Relaxed structures: amorphous SiO2/HfO2 with an oxide layer of 75% Ba and 25% Al

Each slab has the added oxide between SiO2 below and HfO2 above. Learned potentials melted, quenched and relaxed it. DFT then relaxed only its middle, for up to 12 steps.

A slab (Al2Ba6Hf24O105Si24), relaxed in r2SCAN:
161
Lattice="10.5 0 0 0 10.5 0 0 0 29" pbc="T T F"
O 4.413 2.258 5.107
O 3.94 5.146 5.157
O 2.058 3.404 5.296
O 4.41 7.723 5.411
O 5.436 10.142 5.498
O 2.868 0.084 5.568
Si 3.628 3.621 5.641
O 1.858 6.798 5.566
O 9.622 7.086 5.615
O 0.536 1.276 5.805
O 7.02 7.79 5.773
Si 4.308 0.776 5.856
Si 3.434 6.524 5.893
O 0.703 9.109 5.986
O 10.113 3.799 6.137
Si 5.616 8.594 6.062
Si 0.883 2.815 6.225
O 7.891 5.193 6.246
Si 0.564 7.515 6.243
Si 1.424 10.497 6.304
Si 8.194 6.815 6.367
Si 8.693 3.921 6.91
O 8.135 2.381 6.958
O 3.928 3.719 7.23
O 4.317 1.161 7.447
O 3.536 6.479 7.503
O 1.507 2.741 7.741
O 5.439 8.671 7.679
O 0.491 7.145 7.839
O 1.609 0.13 7.926
O 8.406 7.182 7.947
O 6.822 0.281 7.976
Si 7.302 1.797 8.242
Si 4.563 2.6 8.184
O 6.127 2.892 8.282
O 8.848 4.271 8.471
Si 1.221 1.483 8.728
Si 6.03 9.64 8.829
Si 9.74 7.282 8.886
Si 3.368 6.318 9.071
O 2.089 5.388 9.306
O 4.711 5.612 9.621
O 10.476 1.867 9.681
O 7.952 2.059 9.678
O 4.08 2.616 9.686
O 9.765 8.644 9.653
O 4.854 0.019 9.754
Si 8.237 3.676 9.836
O 10.035 5.982 9.887
O 2.246 1.053 10.039
O 3.132 7.663 9.987
O 6.675 8.812 10.083
O 6.985 4.531 10.228
Si 3.834 1.157 10.379
Si 0.954 5.437 10.444
Si 5.703 5.248 10.811
Si 0.058 2.723 11.121
O 9.205 3.683 11.101
O 1.121 3.939 11.061
O 6.316 6.564 11.524
Si 2.538 7.633 11.514
O 1.341 6.507 11.614
Si 6.816 8.128 11.572
Ba 10.214 9.867 11.677
O 5.051 4.229 11.88
O 4.152 1.55 11.953
O 2.058 8.937 12.243
O 8.184 8.326 12.325
O 10.453 1.864 12.419
O 3.651 6.861 12.468
Si 5.03 2.798 12.654
O 5.674 8.594 12.757
O 6.444 2.159 13.034
Si 4.71 7.479 13.487
Ba 8.582 3.573 13.625
O 4.321 3.179 14.092
O 5.309 6.21 14.38
Ba 5.125 0.361 14.566
Ba 1.163 7.324 14.569
O 4.043 8.323 14.707
Ba 8.056 7.374 14.842
O 9.798 5.622 14.924
Al 4.859 4.541 15.042
O 9.947 9.277 15.131
O 9.393 2.087 15.409
Hf 9.032 0.296 15.91
O 7.157 10.209 16.024
O 6.242 4.218 16.07
O 3.582 5.139 16.129
Hf 4.382 7.175 16.417
O 6.255 7.826 16.605
O 2.556 7.942 16.827
Ba 9.992 4.115 16.972
O 5.05 0.402 17.707
O 9.01 0.429 17.92
O 8.111 5.751 17.876
Hf 6.525 9.345 17.859
Hf 6.579 4.462 18.003
O 1.533 5.299 18.017
O 1.125 0.059 18.058
O 4.867 5.861 18.075
Hf 3.294 4.401 18.157
O 4.591 8.494 18.172
O 7.735 2.934 18.419
O 8.613 8.52 18.404
Hf 2.597 9.123 18.413
O 2.639 2.536 18.588
Al 10.057 9.562 18.612
O 5.032 3.3 18.808
O 0.715 8.219 18.851
Hf 4.8 1.393 19.352
Hf 1.294 1.443 19.542
Hf 8.53 1.574 19.537
O 10.25 2.629 19.482
Hf 8.226 6.823 19.514
Hf 1.352 6.478 19.601
Hf 4.882 7.042 19.704
O 6.552 8.122 19.683
O 6.625 0.531 19.87
O 2.968 7.833 19.907
O 3.126 0.229 19.962
O 3.152 5.303 20.035
O 6.578 5.538 20.028
O 10.085 0.055 20.124
O 10.008 5.817 20.054
O 1.342 1.407 21.697
O 4.843 1.405 21.695
O 8.344 1.405 21.695
O 1.342 6.658 21.705
O 4.841 6.656 21.7
O 8.347 6.655 21.703
O 1.344 4.132 21.897
O 4.843 4.131 21.896
O 8.346 4.13 21.895
O 1.345 9.38 21.894
O 4.845 9.38 21.892
O 8.348 9.379 21.895
Hf 3.094 5.246 22.188
Hf 6.595 5.244 22.186
Hf 10.095 5.246 22.189
Hf 3.095 10.495 22.18
Hf 6.597 10.493 22.179
Hf 10.096 10.495 22.182
Hf 1.343 2.658 23.283
Hf 4.844 2.656 23.281
Hf 8.345 2.656 23.281
Hf 1.345 7.911 23.287
Hf 4.845 7.909 23.284
Hf 8.347 7.908 23.286
O 6.594 1.364 23.649
O 3.096 1.364 23.651
O 10.092 1.363 23.654
O 3.093 3.804 23.711
O 6.594 3.804 23.709
O 10.094 3.803 23.711
O 3.1 6.615 23.66
O 6.592 6.616 23.654
O 10.092 6.613 23.663
O 3.094 9.057 23.707
O 6.596 9.056 23.706
O 10.097 9.055 23.71

A slab (Al2Ba6Hf24O105Si24), relaxed in r2SCAN:
161
Lattice="10.5 0 0 0 10.5 0 0 0 30" pbc="T T F"
O 0.461 9.756 5.463
O 0.655 1.933 5.569
O 9.621 7.134 5.658
O 3.019 0.403 5.896
O 9.746 4.379 5.963
Si 1.363 0.512 6.073
O 8.379 9.39 6.147
Si 9.87 8.713 6.157
Si 10.28 2.947 6.553
Si 9.252 5.818 6.606
O 5.738 10.232 6.576
O 7.651 5.815 7.012
O 3.642 8.702 7.014
Si 4.124 10.233 6.953
O 8.962 2.128 7.091
O 4.944 6.432 7.09
Si 7.14 9.61 7.204
O 2.16 6.698 7.553
O 0.056 8.493 7.61
O 1.25 0.537 7.689
Si 3.674 7.267 7.725
Si 6.43 6.566 7.804
O 0.745 3.134 7.869
O 6.796 8.162 7.867
O 10.139 5.967 7.963
Si 0.728 7.141 8.205
O 7.773 0.113 8.317
O 4.055 0.388 8.447
Si 8.644 1.46 8.543
Si 0.999 1.764 8.726
O 6.143 5.999 9.326
O 3.961 7.389 9.32
O 10.062 1.317 9.366
O 7.754 2.393 9.535
O 2.292 2.001 9.595
Si 3.414 0.873 9.826
O 1.003 7.296 9.799
O 3.979 4.873 10.152
Si 4.807 6.292 10.191
O 4.581 1.64 10.615
O 2.606 10.226 10.65
Si 7.936 2.756 11.104
O 8.815 4.12 11.198
O 1.601 3.72 11.437
Si 2.919 4.553 11.357
Si 1.264 6.99 11.369
O 6.475 3.093 11.75
O 5.193 6.831 11.663
O 2.584 6.126 11.774
O 8.55 1.501 11.932
Si 5.01 2.46 11.923
O 0.056 6.1 11.922
O 8.117 6.633 12.035
Si 1.726 9.991 12.001
O 0.349 0.352 12.116
O 1.397 8.421 12.137
Si 9.152 5.365 12.171
O 3.988 3.678 12.38
O 8.785 9.311 12.458
O 4.455 9.192 12.567
Si 9.328 0.329 12.776
Si 5.12 7.763 13.012
Si 8.144 7.929 13.018
O 4.995 1.357 13.104
O 2.567 0.191 13.233
O 6.629 8.278 13.408
Si 4.183 10.486 13.502
Ba 1.14 2.74 13.639
O 9.135 4.752 13.679
O 9.328 0.691 14.341
O 4.529 7.067 14.309
O 8.836 7.481 14.43
Ba 4.325 4.594 14.899
Al 8.868 5.814 15.03
O 4.651 10.251 15.006
O 1.779 4.74 15.271
O 3.22 2.042 15.49
Al 4.646 1.232 16.078
Ba 8.038 9.468 16.11
O 7.595 5.376 16.155
O 10.05 5.701 16.295
Si 1.194 5.673 16.429
O 5.676 2.711 16.461
O 1.707 7.25 16.453
Ba 4.491 7.982 16.944
Ba 8.26 2.619 16.977
O 5.314 0.13 17.304
Ba 1.583 1.622 17.291
O 10.267 9.835 17.466
O 4.038 5.294 17.67
O 1.452 5.079 17.927
Hf 1.074 8.447 17.95
Hf 8.382 5.863 17.966
Hf 5.074 3.707 18.152
O 7.094 7.494 18.288
O 2.602 9.862 18.311
O 7.669 0.171 18.468
O 3.856 2.019 18.519
O 9.983 7.182 18.452
O 10.024 1.742 18.715
O 9.297 4.244 18.697
O 6.71 4.835 18.72
Hf 5.785 0.59 19.132
O 2.768 7.524 19.208
Hf 2.611 5.477 19.441
O 6.345 2.524 19.463
Hf 9.385 10.43 19.477
O 5.108 9.122 19.83
O 0.677 9.026 19.978
O 1.488 3.532 20.134
O 4.159 4.111 20.081
Hf 6.659 7.765 20.242
Hf 2.954 9.432 20.204
Hf 9.936 3.018 20.269
Hf 3.111 2.342 20.407
O 8.473 8.858 20.432
Hf 10.032 7.373 20.459
O 1.835 0.749 20.721
Hf 6.641 4.248 20.676
O 8.263 6.35 20.711
O 4.582 0.891 20.831
O 1.206 6.219 20.817
O 5.458 6.217 20.821
O 8.823 1.205 20.864
O 8.422 3.886 21.163
O 3.197 2.408 22.483
O 6.699 2.409 22.483
O 10.2 2.406 22.485
O 3.2 7.658 22.48
O 6.703 7.659 22.48
O 10.203 7.659 22.479
O 3.2 5.131 22.678
O 6.698 5.131 22.677
O 10.197 5.131 22.679
O 3.199 10.381 22.675
O 6.702 10.383 22.677
O 10.199 10.38 22.679
Hf 1.449 0.995 22.967
Hf 4.95 0.996 22.965
Hf 8.451 0.996 22.968
Hf 1.449 6.245 22.963
Hf 4.949 6.246 22.964
Hf 8.447 6.245 22.965
Hf 3.199 3.658 24.067
Hf 6.697 3.659 24.067
Hf 10.198 3.659 24.069
Hf 3.199 8.909 24.065
Hf 6.7 8.909 24.065
Hf 10.199 8.906 24.066
O 1.449 2.363 24.44
O 4.948 2.362 24.437
O 8.45 2.364 24.44
O 1.449 7.613 24.434
O 4.952 7.615 24.435
O 8.45 7.614 24.436
O 1.449 4.804 24.49
O 4.949 4.805 24.492
O 8.445 4.804 24.493
O 1.45 10.054 24.493
O 4.949 10.055 24.489
O 8.449 10.056 24.494

A slab (Al2Ba6Hf24O105Si24), relaxed in r2SCAN:
161
Lattice="10.5 0 0 0 10.5 0 0 0 29" pbc="T T F"
O 3.448 8.718 5.035
O 0.634 7.739 5.189
O 6.03 9.548 5.164
O 8.596 8.468 5.523
O 4.009 0.845 5.631
Si 4.506 9.771 5.746
O 7.993 0.663 5.796
Si 2.166 7.961 5.76
O 9.42 3.087 5.914
Si 7.485 9.611 5.937
O 9.349 5.873 6.006
O 2.666 6.396 5.987
O 3.148 3.468 6.098
Si 9.773 7.464 6.079
O 10.472 0.589 6.18
Si 9.185 1.55 6.474
Si 3.411 1.947 6.693
Si 9.834 4.478 6.72
Si 2.521 4.906 6.694
O 0.948 4.583 6.868
O 1.863 9.152 6.875
Si 1.078 0.036 7.236
O 4.611 9.432 7.343
O 2.069 1.305 7.351
O 7.209 9.273 7.5
O 10.144 7.732 7.655
O 4.399 2.02 7.991
O 8.902 1.745 8.074
O 3.348 5.159 8.052
O 9.188 4.302 8.208
Si 5.838 8.989 8.298
O 0.243 10.16 8.576
O 5.655 7.423 8.686
Si 0.087 8.6 8.953
Si 9.058 2.994 9.104
Si 3.907 2.05 9.567
Si 3.28 4.829 9.601
O 1.458 8.093 9.657
O 5.851 9.709 9.732
O 2.902 3.3 9.812
O 10.376 2.939 10.021
O 7.722 3.243 9.959
O 9.386 8.558 9.983
O 4.756 5.273 10.088
Si 5.287 6.785 10.221
O 5.253 2.416 10.322
O 2.177 5.728 10.317
O 3.186 0.863 10.367
Si 2.23 7.258 10.788
O 3.91 7.661 10.849
Si 6.727 2.38 10.858
O 7.297 0.891 10.963
Si 6.498 10.018 11.191
O 6.284 6.697 11.482
Si 9.029 8.314 11.516
Si 0.238 2.831 11.591
O 8.79 6.744 11.711
O 0.964 1.374 11.761
O 7.658 9.09 11.779
Si 2.507 0.76 11.899
O 2.542 9.661 12.128
O 0.983 4.03 12.331
O 1.681 7.265 12.281
O 5.331 9.928 12.279
O 9.286 2.667 12.362
O 6.641 2.912 12.37
Al 4.015 8.777 12.429
O 10.097 8.804 12.611
Si 7.495 6.416 12.659
O 7.904 4.901 13.128
O 3.098 1.461 13.206
Si 8.014 3.296 13.176
Si 0.652 7.849 13.457
Al 1.037 4.952 13.83
O 4.079 7.835 13.841
O 0.081 6.436 14.034
O 7.302 7.258 13.978
Ba 0.02 1.379 14.483
Ba 4.931 2.708 14.483
O 7.999 2.674 14.624
O 2.611 5.226 14.634
O 1.113 8.769 14.658
O 0.464 3.893 15.145
O 5.667 5.054 15.304
Hf 4.288 6.366 15.283
Ba 7.055 9.47 15.285
Ba 3.143 9.872 15.615
O 5.261 0.7 16.077
Ba 8.16 4.971 16.053
O 4.961 8.021 16.349
O 9.615 0.238 16.403
Hf 1.907 4.316 16.525
O 3.597 3.25 16.62
Ba 10.356 7.913 16.951
O 3.498 5.729 17.05
O 1.014 5.705 17.692
O 1.501 9.807 17.745
O 1.102 2.528 17.752
O 6.365 2.812 17.81
O 8.231 6.975 17.864
O 6.642 9.687 17.922
Hf 5.337 0.944 18.037
Hf 4.76 4.24 18.03
Hf 10.432 0.671 18.11
O 5.819 6.024 18.206
Hf 5.213 8.042 18.311
O 4.104 9.873 18.533
O 3.972 2.126 18.919
O 8.563 4.403 18.896
O 9.576 9.444 18.908
O 8.813 1.3 19.172
O 3.481 7.585 19.25
O 3.357 4.511 19.386
Hf 7.477 6.039 19.383
Hf 2.017 6.056 19.414
Hf 2.169 2.727 19.513
Hf 7.554 2.842 19.494
Hf 2.354 9.397 19.487
Hf 7.809 9.846 19.542
O 1.309 0.831 19.936
O 6.391 0.924 19.939
O 6.196 4.335 20.026
O 1.077 7.847 19.955
O 6.573 7.993 19.95
O 0.994 4.364 20.067
O 7.535 2.642 21.633
O 2.285 2.652 21.632
O 2.288 6.14 21.627
O 7.537 6.144 21.63
O 2.287 9.643 21.631
O 7.538 9.638 21.632
O 5.01 2.641 21.826
O 10.258 2.646 21.823
O 5.012 6.141 21.823
O 10.261 6.144 21.82
O 5.012 9.64 21.823
O 10.263 9.646 21.825
Hf 0.876 0.897 22.116
Hf 6.127 0.891 22.116
Hf 0.879 4.395 22.113
Hf 6.127 4.393 22.115
Hf 0.879 7.892 22.111
Hf 6.13 7.89 22.116
Hf 3.542 2.643 23.214
Hf 8.792 2.643 23.216
Hf 3.543 6.14 23.211
Hf 8.795 6.141 23.213
Hf 3.543 9.64 23.213
Hf 8.793 9.641 23.215
O 2.249 0.898 23.585
O 4.689 0.889 23.639
O 7.499 0.892 23.586
O 9.94 0.894 23.641
O 2.25 4.398 23.589
O 4.692 4.391 23.639
O 7.502 4.395 23.586
O 9.943 4.393 23.639
O 2.251 7.892 23.583
O 4.692 7.89 23.64
O 7.502 7.893 23.589
O 9.943 7.891 23.636

A slab (Al2Ba6Hf24O105Si24), relaxed in r2SCAN:
161
Lattice="10.5 0 0 0 10.5 0 0 0 29" pbc="T T F"
O 0.962 0.732 5.122
O 6.463 9.793 5.068
O 8.982 10.395 5.129
O 3.79 0.089 5.35
O 8.366 7.775 5.306
O 9.45 2.54 5.37
O 7.145 3.904 5.449
Si 7.912 9.303 5.647
Si 9.97 1.032 5.729
O 9.337 5.275 5.679
O 4.889 5.607 5.752
O 4.597 8.189 5.796
Si 5.062 9.721 5.906
Si 2.286 0.317 5.986
O 4.737 3.018 5.992
Si 8.681 3.822 6.017
Si 5.747 4.28 6.184
Si 9.066 6.73 6.361
Si 4.341 6.861 6.657
O 0.046 7.358 6.691
O 1.889 9.407 6.697
O 2.49 1.681 6.859
O 2.732 6.909 7.002
Si 3.699 2.698 7.182
O 9.979 0.842 7.345
Si 1.471 7.931 7.255
O 7.829 9.237 7.281
O 5.452 10.163 7.445
O 8.748 3.639 7.637
O 8.011 6.479 7.621
O 3.157 4.156 7.722
O 6.177 4.528 7.735
O 5.326 6.929 7.967
Si 6.609 5.971 8.341
Si 6.807 9.943 8.335
O 4.516 2.015 8.401
O 0.675 4.201 8.361
O 7.731 0.776 8.736
Si 9.345 0.813 8.822
O 1.078 7.986 8.794
Si 9.717 3.723 8.909
Si 2.136 4.408 9.001
O 1.879 0.449 9.343
O 7.051 8.809 9.493
O 9.76 2.217 9.573
O 2.279 5.877 9.773
O 9.951 10.133 9.813
O 6.651 5.908 9.904
O 5.63 0.136 9.995
Si 4.946 1.659 9.993
O 9.135 4.697 10.035
O 2.157 3.171 10.088
Si 1.317 7.199 10.164
Si 0.976 10.057 10.4
Si 2.202 1.605 10.489
O 5.655 2.878 10.842
Si 6.526 9.409 10.895
O 3.686 1.323 10.977
O 0.143 6.568 11.026
O 1.631 8.652 10.969
Si 6.657 6.402 11.421
Si 9.486 5.462 11.451
O 1.149 0.82 11.557
O 6.004 7.932 11.584
O 8.211 6.395 11.876
O 7.289 10.234 11.978
O 5.864 5.258 12.23
Si 5.322 3.678 12.339
Ba 8.7 1.862 12.499
O 9.999 4.45 12.54
O 3.842 3.758 12.867
O 6.399 2.922 13.373
Ba 1.637 6.148 13.62
O 0.644 8.334 13.721
Ba 5.804 9.18 14.13
Ba 2.04 10.311 14.392
O 4.854 1.05 14.48
O 7.586 1.056 14.813
Si 6.176 1.918 14.76
O 3.436 8.402 14.934
O 8.35 8.675 14.898
Al 10.043 8.269 15.05
Ba 3.475 3.432 15.542
O 10.187 6.624 15.796
O 10.442 9.834 15.924
O 2.567 5.997 16.041
O 6.007 2.863 16.051
Hf 8.278 10.192 16.34
Al 3.02 7.676 16.442
Ba 7.391 6.509 16.549
O 6.476 9.222 16.494
O 1.232 3.719 16.621
Hf 0.852 5.705 17.178
O 1.521 8.011 17.449
O 9.032 8.712 17.727
O 7.078 0.814 17.796
O 1.676 0.875 17.766
O 9.602 0.981 17.787
O 4.294 4.047 17.829
O 4.103 8.142 17.765
O 4.525 0.894 18.05
O 9.882 4.444 18.022
Hf 0.472 2.588 18.127
O 7.033 4.495 18.134
Hf 0.445 9.712 18.082
Hf 5.839 2.725 18.195
Hf 5.724 9.569 18.351
O 6.648 7.643 18.663
O 1.933 5.921 18.939
Hf 3.081 0.9 19.41
O 1.977 2.812 19.403
Hf 8.317 0.944 19.494
Hf 8.465 4.342 19.463
Hf 3.329 4.458 19.495
Hf 3.021 7.828 19.451
O 1.899 9.585 19.541
Hf 8.291 8.115 19.554
O 7.196 2.596 19.727
O 7.114 9.831 19.849
O 9.736 2.634 19.888
O 9.167 6.261 19.865
O 9.75 9.761 19.915
O 4.483 2.671 19.973
O 4.26 6.217 20.022
O 4.348 9.584 19.957
O 3.216 0.942 21.624
O 8.469 0.948 21.61
O 3.217 4.431 21.631
O 8.469 4.444 21.61
O 3.219 7.93 21.623
O 8.471 7.941 21.607
O 0.494 0.944 21.82
O 5.739 0.944 21.808
O 0.494 4.442 21.823
O 5.741 4.442 21.813
O 0.497 7.944 21.814
O 5.743 7.94 21.804
Hf 4.622 2.692 22.11
Hf 9.878 2.694 22.102
Hf 4.624 6.19 22.109
Hf 9.88 6.194 22.098
Hf 4.626 9.69 22.101
Hf 9.881 9.693 22.099
Hf 1.962 0.94 23.211
Hf 7.21 0.944 23.193
Hf 1.959 4.439 23.215
Hf 7.213 4.444 23.195
Hf 1.961 7.939 23.209
Hf 7.212 7.943 23.19
O 0.809 2.691 23.639
O 3.253 2.684 23.588
O 6.061 2.693 23.629
O 8.5 2.697 23.567
O 0.809 6.194 23.635
O 3.252 6.188 23.583
O 6.062 6.197 23.629
O 8.501 6.197 23.562
O 0.81 9.691 23.636
O 3.253 9.685 23.572
O 6.061 9.693 23.622
O 8.5 9.694 23.56

A slab (Al2Ba6Hf24O105Si24), relaxed in r2SCAN:
161
Lattice="10.5 0 0 0 10.5 0 0 0 30" pbc="T T F"
O 3.967 4.629 5.459
O 3.258 1.998 5.695
O 1.226 3.705 5.751
O 4.621 7.228 5.792
Si 2.859 3.557 6.054
O 6.643 5.344 6.122
Si 5.016 5.669 6.206
O 9.648 1.973 6.523
O 9.304 4.615 6.502
O 6.356 9.007 6.457
O 3.869 9.921 6.511
O 8.404 7.239 6.56
Si 10.417 3.417 6.733
Si 4.815 8.59 6.726
O 8.76 9.915 6.684
Si 3.644 0.997 6.941
Si 8.084 5.656 6.887
Si 7.81 8.662 7.089
Si 8.967 0.831 7.472
O 5.014 1.647 7.53
O 2.965 3.715 7.666
O 4.716 5.544 7.784
O 7.546 1.38 8.03
O 2.458 1.23 8.084
O 0.539 3.223 8.252
O 4.599 8.04 8.256
O 2.336 6.853 8.44
O 8.011 5.58 8.516
Si 2.073 2.758 8.618
Si 6.07 1.26 8.677
Si 3.93 6.607 8.682
O 7.625 8.585 8.722
O 9.85 0.458 8.766
O 5.637 10.237 9.045
O 10.43 6.488 9.24
O 0.984 8.976 9.331
Si 1.204 7.396 9.509
Si 9.177 5.619 9.725
Si 6.543 9.127 9.851
Si 0.248 10.263 9.898
O 6.063 2.3 9.951
O 2.448 2.977 10.168
O 4.073 6.153 10.207
O 1.432 0.672 10.411
O 9.913 4.327 10.387
O 5.641 8.095 10.707
O 8.41 1.719 11.026
O 8.503 6.273 11.075
O 1.417 7.35 11.104
O 7.317 9.866 11.058
Si 7.027 2.535 11.238
Si 2.055 1.821 11.31
O 9.875 9.988 11.262
Si 4.736 6.979 11.421
Si 8.515 0.235 11.682
O 7.361 4.043 11.655
Al 0.47 4.176 11.814
O 3.274 1.339 12.188
O 0.941 2.559 12.209
Si 8.413 5.141 12.266
O 5.549 5.868 12.259
O 1.859 5.189 12.372
O 3.552 7.409 12.45
O 6.244 1.933 12.547
Si 1.983 6.819 12.517
O 9.714 4.504 12.992
Ba 3.919 3.518 13.211
O 8.328 0.489 13.295
O 7.837 5.948 13.553
Si 6.273 6.297 13.663
O 6.141 7.899 13.667
Si 6.946 1.25 13.881
O 1.396 7.423 13.879
Ba 2.559 10.206 14.161
O 5.949 0.059 14.306
O 5.598 5.347 14.768
O 7.278 2.421 14.934
Si 6.127 9.012 14.88
O 1.989 2.29 15.043
Ba 9.964 3.157 15.275
O 4.672 8.77 15.549
Ba 9.755 7.915 15.579
O 4.704 2.521 15.678
O 7.474 8.922 15.707
Ba 3.203 6.832 16.115
O 0.977 9.691 16.113
Hf 6.158 3.901 16.187
O 8.002 4.653 16.534
Hf 2.952 2.943 16.592
O 1.608 4.586 16.653
O 4.438 4.761 17.004
Ba 4.833 10.383 17.527
O 2.543 1.283 17.727
Hf 1.101 10.092 18.015
O 2.7 8.704 18.146
O 9.858 0.761 18.164
O 6.948 1.114 18.153
O 9.908 8.725 18.234
O 9.98 3.381 18.272
O 6.333 3.796 18.346
O 9.999 5.962 18.365
O 6.674 8.809 18.392
Hf 8.349 4.684 18.52
Hf 1.082 4.645 18.619
O 3.009 3.695 18.676
Hf 8.213 10.127 18.718
Al 4.653 4.626 18.844
O 4.675 6.38 19.293
O 7.858 6.274 19.612
O 1.629 6.251 19.651
O 4.679 1.177 19.787
Hf 6.473 2.172 19.83
Hf 10.002 7.478 19.795
O 1.251 0.914 19.928
Hf 9.988 2.003 19.861
Hf 2.916 2.063 19.907
Hf 6.351 7.593 19.853
Hf 2.985 7.734 19.864
O 8.238 3.488 20.234
O 8.245 0.918 20.273
O 1.1 3.466 20.336
O 1.135 8.695 20.313
O 8.313 8.719 20.34
O 4.835 3.661 20.37
O 4.683 8.76 20.378
O 2.967 2.351 21.984
O 6.464 2.353 21.983
O 9.963 2.35 21.98
O 2.967 7.601 21.983
O 6.46 7.601 21.985
O 9.965 7.6 21.98
O 2.968 4.878 22.175
O 6.462 4.878 22.177
O 9.967 4.876 22.175
O 2.968 10.127 22.176
O 6.463 10.129 22.174
O 9.965 10.127 22.175
Hf 1.217 3.762 22.463
Hf 4.715 3.76 22.467
Hf 8.214 3.762 22.464
Hf 1.215 9.013 22.461
Hf 4.715 9.011 22.465
Hf 8.214 9.013 22.464
Hf 2.968 1.097 23.567
Hf 6.466 1.098 23.567
Hf 9.966 1.1 23.564
Hf 2.967 6.347 23.566
Hf 6.464 6.346 23.568
Hf 9.966 6.347 23.563
O 1.212 2.393 23.937
O 4.719 2.391 23.943
O 8.217 2.392 23.939
O 1.212 7.641 23.933
O 4.715 7.64 23.941
O 8.217 7.639 23.934
O 1.218 5.199 23.99
O 4.713 5.197 23.998
O 8.215 5.198 23.99
O 4.716 10.448 23.994
O 8.214 10.45 23.99
O 1.218 10.452 23.988

A slab (Al2Ba6Hf24O105Si24), relaxed in r2SCAN:
161
Lattice="10.5 0 0 0 10.5 0 0 0 30" pbc="T T F"
O 2.502 4.258 5.377
O 5.231 5.897 5.6
O 10.445 3.09 5.796
Si 3.899 4.96 6.027
O 7.493 2.953 6.221
O 7.966 6.501 6.256
Si 1.437 3.488 6.39
O 4.702 3.563 6.355
Si 9.06 3.06 6.736
Si 6.396 6.218 6.744
O 0.376 6.528 6.769
O 3.147 6.063 7
O 2.119 2.193 7.055
Si 6.14 3.351 7.104
Si 9.309 6.097 7.139
O 9.16 4.525 7.381
O 5.918 7.503 7.599
O 6.425 4.864 7.681
Si 1.668 5.991 7.69
O 9.197 1.808 7.77
O 1.319 4.409 7.75
O 5.834 2.175 8.173
O 5.696 10.062 8.338
O 3.481 0.656 8.419
Si 2.323 1.757 8.607
O 9.209 6.753 8.587
Si 5.029 0.92 8.838
Si 6.169 8.598 8.759
O 7.749 8.847 8.95
O 0.892 1.212 9.129
O 1.892 6.64 9.169
Si 9.854 1.72 9.252
Si 8.878 7.953 9.638
O 2.934 2.781 9.738
O 9.6 3.249 9.771
O 8.745 0.83 10.074
O 5.864 7.612 10.085
O 10.038 8.977 10.073
O 7.403 5.031 10.207
O 5.732 0.915 10.343
Si 8.404 3.85 10.721
Si 1.997 6.731 10.825
Si 7.316 1.077 10.915
Si 6.853 6.436 10.856
O 8.236 7.299 10.994
O 7.438 2.666 11.218
O 1.308 5.332 11.3
Si 2.875 2.901 11.384
O 3.355 7.081 11.543
O 1.331 10.328 11.532
O 0.934 7.719 11.647
Si 0.193 9.15 11.555
O 1.269 2.904 11.815
O 9.365 4.37 11.907
O 3.286 1.449 12.04
O 3.739 4.08 12
O 7.348 0.054 12.136
Si 0.463 4.276 12.135
O 6.024 6.119 12.182
Ba 5.242 8.786 12.497
Si 2.2 0.465 12.723
Al 5.032 4.848 12.937
O 9.845 9.444 12.879
O 5.985 3.515 13.447
O 3.065 9.803 13.571
O 0.444 4.517 13.754
O 8.771 6.069 13.895
Hf 8.329 10.23 14.003
O 1.481 0.956 14.128
Ba 1.879 7.093 14.137
O 7.321 8.616 14.219
O 7.082 1.235 14.517
O 8.458 3.397 14.468
Si 9.421 4.724 14.461
O 4.377 5.626 14.451
Si 6.868 2.85 14.6
Al 8.026 7.191 14.977
Si 2.525 10.479 15.079
O 6.614 6.48 15.694
O 3.556 0.923 15.805
Si 5.013 6.41 15.787
O 4.163 7.783 15.898
O 1.837 9.273 15.861
O 6.168 3.143 16.021
Ba 3.472 3.514 16.031
O 9.827 4.862 15.998
O 8.952 10.254 15.954
O 9.281 7.453 16.218
O 1.81 6.247 16.625
Ba 9.841 2.077 17.058
Ba 5.852 0.572 17.161
O 4.767 5.55 17.157
Hf 2.694 8.033 17.435
Hf 10.499 6.154 17.486
Hf 9.175 9.036 17.573
Ba 7.402 4.742 17.73
O 0.731 8.097 18.12
O 3.652 9.639 18.237
O 9.939 4.409 18.32
O 7.572 2.229 18.419
O 7.344 9.218 18.382
O 3.616 3.695 18.561
O 10.22 10.326 18.672
O 9.011 7.218 18.836
O 3.306 7.049 19.091
Hf 4.446 5.504 19.198
O 0.408 2.282 19.333
O 6.228 6.386 19.455
O 0.682 5.993 19.795
O 5.086 1.129 19.961
Hf 7.156 8.056 20.03
Hf 0.1 4.066 20.146
Hf 3.739 9.953 20.132
Hf 0.166 7.807 20.178
O 2.429 1.005 20.325
Hf 7.386 2.075 20.341
Hf 3.641 2.64 20.254
Hf 0.286 0.637 20.364
O 5.22 3.945 20.668
O 5.475 9.01 20.713
O 1.665 9.165 20.688
O 8.829 0.929 20.769
O 8.684 3.728 20.752
O 2.025 3.83 20.829
O 8.956 8.749 20.818
O 0.131 2.459 22.397
O 3.629 2.459 22.397
O 7.131 2.462 22.396
O 0.132 7.71 22.399
O 3.63 7.71 22.4
O 7.134 7.711 22.399
O 0.137 4.987 22.594
O 3.636 4.986 22.593
O 7.136 4.988 22.591
O 0.135 10.235 22.593
O 3.635 10.235 22.593
O 7.135 10.236 22.59
Hf 1.885 3.871 22.883
Hf 5.386 3.872 22.881
Hf 8.886 3.873 22.881
Hf 1.884 9.122 22.885
Hf 5.385 9.123 22.882
Hf 8.885 9.123 22.883
Hf 0.135 1.208 23.981
Hf 3.636 1.208 23.981
Hf 7.136 1.209 23.98
Hf 0.137 6.458 23.983
Hf 3.637 6.456 23.983
Hf 7.137 6.457 23.983
O 1.886 0.06 24.407
O 5.387 0.061 24.406
O 8.885 0.061 24.407
O 1.882 2.501 24.356
O 5.383 2.502 24.352
O 8.883 2.502 24.352
O 1.888 5.309 24.408
O 5.388 5.311 24.407
O 8.886 5.311 24.407
O 1.882 7.751 24.358
O 5.383 7.752 24.355
O 8.885 7.752 24.356
